Relaxed crystal structures

Ca3TeO6 (P21/c), relaxed in HSE06+D3:
{"group": "P2_1/c", "cell": {"a": 5.512, "b": 5.753, "c": 9.644, "beta": 124.6}, "sites": [["Ca", "2a", 0, 0, 0], ["Ca", "4e", 0.2296, 0.056, 0.7461], ["Te", "2d", 0.5, 0, 0.5], ["O", "4e", 0.1674, 0.1782, 0.4491], ["O", "4e", 0.2615, 0.7247, 0.4307], ["O", "4e", 0.3892, 0.0531, 0.2751]]}

Ca3TeO6 (P21/c), relaxed in vdW-DF-cx:
{"group": "P2_1/c", "cell": {"a": 5.561, "b": 5.814, "c": 9.734, "beta": 124.53}, "sites": [["Ca", "2a", 0, 0, 0], ["Ca", "4e", 0.2281, 0.0558, 0.7449], ["Te", "2d", 0.5, 0, 0.5], ["O", "4e", 0.1651, 0.1794, 0.4493], ["O", "4e", 0.2578, 0.7236, 0.4288], ["O", "4e", 0.3894, 0.0557, 0.2736]]}

Mg3TeO6 (R-3), relaxed in HSE06+D3:
{"group": "R-3", "cell": {"a": 8.515, "c": 10.204}, "sites": [["Mg", "18f", 0.0406, 0.2658, 0.2106], ["Te", "3a", 0, 0, 0], ["Te", "3b", 0, 0, 0.5], ["O", "18f", 0.025, 0.1859, 0.8843], ["O", "18f", 0.0275, 0.2013, 0.4004]]}

Ge(TeO3)2 (P21/c), relaxed in HSE06+D3:
{"group": "P2_1/c", "cell": {"a": 5.202, "b": 6.951, "c": 8.765, "beta": 124.58}, "sites": [["Ge", "2a", 0, 0, 0], ["Te", "4e", 0.3081, 0.1603, 0.7842], ["O", "4e", 0.1874, 0.0798, 0.2448], ["O", "4e", 0.2655, 0.7164, 0.5826], ["O", "4e", 0.3013, 0.1481, 0.9981]]}
